Relaxed structures from a DFT study of SiFCH3 adsorbed on Si-terminated tetragonal WSi2(112)

They can include metastable forms and reference structures, such as a clean host or a free molecule. Learned potentials proposed many of the starting structures, and made any amorphous part.

A slab (CFH3Si61W24), relaxed in rev-vdW-DF2 with the first 48 atoms held:
90
Lattice="12.8777 0 0 -3.2607 9.6582 0 0 0 25" pbc="T T F"
Si 3.079 3.092 6
Si 9.518 3.092 6
Si -0.154 6.311 6
Si 6.285 6.311 6
Si 3.051 9.531 6
Si 9.49 9.531 6
Si 5.51 2.3 6.67
Si 11.949 2.3 6.67
Si 2.276 5.519 6.67
Si 8.715 5.519 6.67
Si -0.957 8.739 6.67
Si 5.482 8.739 6.67
W 1.479 1.485 7.322
W 7.918 1.485 7.322
W 4.685 4.705 7.322
W 11.124 4.705 7.322
W 1.451 7.924 7.322
W 7.89 7.924 7.322
Si 3.887 0.671 7.973
Si 10.326 0.671 7.973
Si 0.654 3.89 7.973
Si 7.093 3.89 7.973
Si 3.86 7.109 7.973
Si 10.299 7.109 7.973
Si 3.085 3.098 8.643
Si 9.524 3.098 8.643
Si -0.148 6.317 8.643
Si 6.29 6.317 8.643
Si 3.057 9.537 8.643
Si 9.496 9.537 8.643
W 5.493 2.283 9.294
W 11.932 2.283 9.294
W 2.26 5.503 9.294
W 8.699 5.503 9.294
W -0.973 8.722 9.294
W 5.465 8.722 9.294
Si 1.462 1.468 9.946
Si 7.901 1.468 9.946
Si 4.668 4.688 9.946
Si 11.107 4.688 9.946
Si 1.435 7.907 9.946
Si 7.874 7.907 9.946
Si 3.893 0.676 10.616
Si 10.332 0.676 10.616
Si 0.66 3.896 10.616
Si 7.099 3.896 10.616
Si 3.866 7.115 10.616
Si 10.304 7.115 10.616
W 3.078 3.086 11.269
W 9.515 3.086 11.272
W -0.159 6.316 11.276
W 6.279 6.307 11.272
W 3.05 9.53 11.28
W 9.492 9.525 11.275
Si 5.489 2.303 11.89
Si 11.949 2.295 11.88
Si 2.268 5.523 11.882
Si 8.704 5.514 11.873
Si -0.951 8.741 11.928
Si 5.475 8.733 11.883
Si 7.934 1.462 12.713
Si 1.471 1.441 12.773
Si 4.678 4.67 12.757
Si 11.109 4.665 12.76
Si 1.421 7.898 12.776
Si 7.872 7.886 12.756
W 3.935 0.72 13.242
W 10.36 0.704 13.184
W 0.684 3.921 13.178
W 7.136 3.939 13.18
W 3.887 7.141 13.183
W 10.305 7.128 13.161
Si 9.535 3.046 13.891
Si 3.085 3.054 13.87
Si -0.138 6.251 13.882
Si 6.285 6.258 13.89
Si 3.069 9.459 13.884
Si 9.496 9.486 13.887
Si 5.888 2.143 14.364
Si -0.713 2.215 14.389
Si 2.532 5.391 14.394
Si 8.946 5.422 14.374
Si 5.746 8.614 14.389
Si -0.899 8.487 14.529
Si 3.585 0.328 15.755
F 2.696 1.412 16.59
H 2.018 8.375 16.587
C 1.522 9.265 17.003
H 5.556 0.34 17.28
H 0.977 8.976 17.913

A slab (CFH3Si61W24), relaxed in rev-vdW-DF2 with the first 48 atoms held:
90
Lattice="12.8777 0 0 -3.2607 9.6582 0 0 0 25" pbc="T T F"
Si 3.079 3.092 6
Si 9.518 3.092 6
Si -0.154 6.311 6
Si 6.285 6.311 6
Si 3.051 9.531 6
Si 9.49 9.531 6
Si 5.51 2.3 6.67
Si 11.949 2.3 6.67
Si 2.276 5.519 6.67
Si 8.715 5.519 6.67
Si -0.957 8.739 6.67
Si 5.482 8.739 6.67
W 1.479 1.485 7.322
W 7.918 1.485 7.322
W 4.685 4.705 7.322
W 11.124 4.705 7.322
W 1.451 7.924 7.322
W 7.89 7.924 7.322
Si 3.887 0.671 7.973
Si 10.326 0.671 7.973
Si 0.654 3.89 7.973
Si 7.093 3.89 7.973
Si 3.86 7.109 7.973
Si 10.299 7.109 7.973
Si 3.085 3.098 8.643
Si 9.524 3.098 8.643
Si -0.148 6.317 8.643
Si 6.29 6.317 8.643
Si 3.057 9.537 8.643
Si 9.496 9.537 8.643
W 5.493 2.283 9.294
W 11.932 2.283 9.294
W 2.26 5.503 9.294
W 8.699 5.503 9.294
W -0.973 8.722 9.294
W 5.465 8.722 9.294
Si 1.462 1.468 9.946
Si 7.901 1.468 9.946
Si 4.668 4.688 9.946
Si 11.107 4.688 9.946
Si 1.435 7.907 9.946
Si 7.874 7.907 9.946
Si 3.893 0.676 10.616
Si 10.332 0.676 10.616
Si 0.66 3.896 10.616
Si 7.099 3.896 10.616
Si 3.866 7.115 10.616
Si 10.304 7.115 10.616
W 3.074 3.088 11.273
W 9.514 3.097 11.275
W -0.156 6.309 11.281
W 6.287 6.306 11.275
W 3.048 9.524 11.272
W 9.489 9.525 11.269
Si 5.499 2.295 11.873
Si 11.94 2.304 11.882
Si 2.269 5.514 11.882
Si 8.72 5.521 11.928
Si -0.978 8.742 11.887
Si 5.483 8.733 11.88
Si 1.466 7.897 12.714
Si 7.902 1.445 12.757
Si 1.475 1.454 12.754
Si 4.667 4.668 12.757
Si 11.091 4.682 12.776
Si 7.88 7.882 12.774
W 3.931 0.719 13.181
W 10.356 0.701 13.179
W 0.681 3.922 13.182
W 7.1 3.909 13.162
W 3.892 7.143 13.183
W 10.345 7.162 13.244
Si 3.08 3.039 13.892
Si 9.534 3.022 13.878
Si -0.142 6.23 13.896
Si 6.293 6.266 13.89
Si 3.067 9.486 13.89
Si 9.505 9.497 13.863
Si -0.672 2.173 14.395
Si 5.739 2.206 14.374
Si 2.537 5.396 14.385
Si -0.567 8.572 14.354
Si 5.683 8.659 14.389
Si 8.814 5.239 14.529
Si 9.937 6.812 15.755
H 8.054 8.274 16.445
F -1.729 6.192 16.658
C 8.976 7.911 16.924
H 9.586 8.782 17.21
H 8.711 7.359 17.837

A slab (CFH3Si61W24), relaxed in rev-vdW-DF2 with the first 48 atoms held:
90
Lattice="12.8777 0 0 -3.2607 9.6582 0 0 0 25" pbc="T T F"
Si 3.079 3.092 6
Si 9.518 3.092 6
Si -0.154 6.311 6
Si 6.285 6.311 6
Si 3.051 9.531 6
Si 9.49 9.531 6
Si 5.51 2.3 6.67
Si 11.949 2.3 6.67
Si 2.276 5.519 6.67
Si 8.715 5.519 6.67
Si -0.957 8.739 6.67
Si 5.482 8.739 6.67
W 1.479 1.485 7.322
W 7.918 1.485 7.322
W 4.685 4.705 7.322
W 11.124 4.705 7.322
W 1.451 7.924 7.322
W 7.89 7.924 7.322
Si 3.887 0.671 7.973
Si 10.326 0.671 7.973
Si 0.654 3.89 7.973
Si 7.093 3.89 7.973
Si 3.86 7.109 7.973
Si 10.299 7.109 7.973
Si 3.085 3.098 8.643
Si 9.524 3.098 8.643
Si -0.148 6.317 8.643
Si 6.29 6.317 8.643
Si 3.057 9.537 8.643
Si 9.496 9.537 8.643
W 5.493 2.283 9.294
W 11.932 2.283 9.294
W 2.26 5.503 9.294
W 8.699 5.503 9.294
W -0.973 8.722 9.294
W 5.465 8.722 9.294
Si 1.462 1.468 9.946
Si 7.901 1.468 9.946
Si 4.668 4.688 9.946
Si 11.107 4.688 9.946
Si 1.435 7.907 9.946
Si 7.874 7.907 9.946
Si 3.893 0.676 10.616
Si 10.332 0.676 10.616
Si 0.66 3.896 10.616
Si 7.099 3.896 10.616
Si 3.866 7.115 10.616
Si 10.304 7.115 10.616
W 3.071 3.093 11.268
W 9.514 3.094 11.271
W -0.164 6.311 11.273
W 6.293 6.307 11.288
W 3.066 9.541 11.327
W 9.493 9.522 11.265
Si 5.51 2.292 11.884
Si 11.947 2.3 11.873
Si 2.263 5.516 11.88
Si 8.708 5.509 11.881
Si -0.964 8.73 11.881
Si 5.466 8.741 11.93
Si 7.927 1.486 12.725
Si 4.634 4.686 12.739
Si 11.102 4.675 12.747
Si 7.901 7.903 12.7
Si 1.448 1.458 12.752
Si 1.403 7.89 12.755
W 3.908 0.706 13.176
W 10.38 0.696 13.156
W 0.679 3.922 13.188
W 7.121 3.921 13.188
W 3.871 7.117 13.162
W 10.32 7.139 13.186
Si 9.509 3.041 13.89
Si 3.02 3.1 13.878
Si -0.185 6.314 13.892
Si 6.249 6.251 13.895
Si 2.941 9.469 13.931
Si 9.477 9.515 13.88
Si 11.997 2.326 14.372
Si 5.369 2.54 14.374
Si 8.88 5.45 14.386
Si 2.244 5.665 14.389
Si -0.963 8.852 14.398
Si 5.821 8.562 14.462
Si 4.269 9.51 15.898
F 7.96 1.277 16.556
H 3.082 7.588 16.944
C 3.35 8.605 17.258
H 2.432 9.153 17.516
H 3.987 8.554 18.153

A slab (CFH3Si61W24), relaxed in rev-vdW-DF2 with the first 48 atoms held:
90
Lattice="12.8777 0 0 -3.2607 9.6582 0 0 0 25" pbc="T T F"
Si 3.079 3.092 6
Si 9.518 3.092 6
Si -0.154 6.311 6
Si 6.285 6.311 6
Si 3.051 9.531 6
Si 9.49 9.531 6
Si 5.51 2.3 6.67
Si 11.949 2.3 6.67
Si 2.276 5.519 6.67
Si 8.715 5.519 6.67
Si -0.957 8.739 6.67
Si 5.482 8.739 6.67
W 1.479 1.485 7.322
W 7.918 1.485 7.322
W 4.685 4.705 7.322
W 11.124 4.705 7.322
W 1.451 7.924 7.322
W 7.89 7.924 7.322
Si 3.887 0.671 7.973
Si 10.326 0.671 7.973
Si 0.654 3.89 7.973
Si 7.093 3.89 7.973
Si 3.86 7.109 7.973
Si 10.299 7.109 7.973
Si 3.085 3.098 8.643
Si 9.524 3.098 8.643
Si -0.148 6.317 8.643
Si 6.29 6.317 8.643
Si 3.057 9.537 8.643
Si 9.496 9.537 8.643
W 5.493 2.283 9.294
W 11.932 2.283 9.294
W 2.26 5.503 9.294
W 8.699 5.503 9.294
W -0.973 8.722 9.294
W 5.465 8.722 9.294
Si 1.462 1.468 9.946
Si 7.901 1.468 9.946
Si 4.668 4.688 9.946
Si 11.107 4.688 9.946
Si 1.435 7.907 9.946
Si 7.874 7.907 9.946
Si 3.893 0.676 10.616
Si 10.332 0.676 10.616
Si 0.66 3.896 10.616
Si 7.099 3.896 10.616
Si 3.866 7.115 10.616
Si 10.304 7.115 10.616
W 3.074 3.088 11.272
W 9.514 3.097 11.277
W -0.156 6.31 11.281
W 6.287 6.306 11.274
W 3.048 9.524 11.272
W 9.489 9.525 11.269
Si 5.499 2.294 11.873
Si 11.94 2.303 11.882
Si 2.269 5.514 11.884
Si 8.721 5.522 11.928
Si -0.977 8.742 11.889
Si 5.483 8.734 11.88
Si 1.467 7.9 12.714
Si 7.904 1.446 12.76
Si 1.473 1.451 12.757
Si 4.667 4.667 12.755
Si 11.093 4.679 12.776
Si 7.882 7.88 12.772
W 3.93 0.72 13.18
W 10.356 0.701 13.178
W 0.681 3.922 13.183
W 7.099 3.909 13.161
W 3.894 7.143 13.184
W 10.346 7.16 13.242
Si 3.08 3.038 13.89
Si 9.534 3.03 13.882
Si -0.137 6.238 13.886
Si 6.291 6.266 13.887
Si 3.069 9.485 13.891
Si 9.497 9.493 13.87
Si -0.672 2.171 14.394
Si 5.741 2.203 14.374
Si 2.541 5.394 14.389
Si -0.578 8.581 14.362
Si 5.701 8.652 14.389
Si 8.778 5.264 14.529
Si 9.983 6.778 15.755
H -1.188 5.191 16.609
F 9.08 7.858 16.58
C -1.696 6.079 17.014
H -0.932 6.824 17.289
H 10.636 5.791 17.924

A slab (CFH3Si61W24), relaxed in rev-vdW-DF2 with the first 48 atoms held:
90
Lattice="12.8777 0 0 -3.2607 9.6582 0 0 0 25" pbc="T T F"
Si 3.079 3.092 6
Si 9.518 3.092 6
Si -0.154 6.311 6
Si 6.285 6.311 6
Si 3.051 9.531 6
Si 9.49 9.531 6
Si 5.51 2.3 6.67
Si 11.949 2.3 6.67
Si 2.276 5.519 6.67
Si 8.715 5.519 6.67
Si -0.957 8.739 6.67
Si 5.482 8.739 6.67
W 1.479 1.485 7.322
W 7.918 1.485 7.322
W 4.685 4.705 7.322
W 11.124 4.705 7.322
W 1.451 7.924 7.322
W 7.89 7.924 7.322
Si 3.887 0.671 7.973
Si 10.326 0.671 7.973
Si 0.654 3.89 7.973
Si 7.093 3.89 7.973
Si 3.86 7.109 7.973
Si 10.299 7.109 7.973
Si 3.085 3.098 8.643
Si 9.524 3.098 8.643
Si -0.148 6.317 8.643
Si 6.29 6.317 8.643
Si 3.057 9.537 8.643
Si 9.496 9.537 8.643
W 5.493 2.283 9.294
W 11.932 2.283 9.294
W 2.26 5.503 9.294
W 8.699 5.503 9.294
W -0.973 8.722 9.294
W 5.465 8.722 9.294
Si 1.462 1.468 9.946
Si 7.901 1.468 9.946
Si 4.668 4.688 9.946
Si 11.107 4.688 9.946
Si 1.435 7.907 9.946
Si 7.874 7.907 9.946
Si 3.893 0.676 10.616
Si 10.332 0.676 10.616
Si 0.66 3.896 10.616
Si 7.099 3.896 10.616
Si 3.866 7.115 10.616
Si 10.304 7.115 10.616
W 3.069 3.092 11.273
W 9.528 3.087 11.287
W -0.152 6.303 11.265
W 6.298 6.321 11.326
W 3.044 9.53 11.268
W 9.486 9.532 11.271
Si 5.497 2.296 11.881
Si 11.942 2.289 11.882
Si 2.27 5.512 11.88
Si 8.698 5.521 11.931
Si -0.959 8.741 11.874
Si 5.486 8.73 11.881
Si 1.461 1.458 12.747
Si 7.866 1.465 12.736
Si 11.136 4.684 12.694
Si 7.893 7.919 12.749
Si 4.64 4.673 12.759
Si 1.422 7.897 12.751
W 3.914 0.704 13.187
W 10.355 0.704 13.188
W 0.676 3.922 13.185
W 7.105 3.893 13.153
W 3.882 7.145 13.176
W 10.35 7.137 13.161
Si 9.478 3.027 13.891
Si 3.051 3.093 13.893
Si -0.165 6.294 13.881
Si 6.182 6.262 13.933
Si 2.993 9.539 13.88
Si 9.492 9.489 13.88
Si 12.117 2.231 14.391
Si 5.488 2.447 14.393
Si 2.283 5.622 14.395
Si -0.885 8.749 14.375
Si 5.34 8.982 14.368
Si 9.08 5.329 14.462
Si 7.494 6.173 15.929
H 8.281 8.471 16.469
F 6.727 5.103 16.883
C 7.774 7.667 17.019
H 6.81 8.047 17.39
H 8.392 7.376 17.882
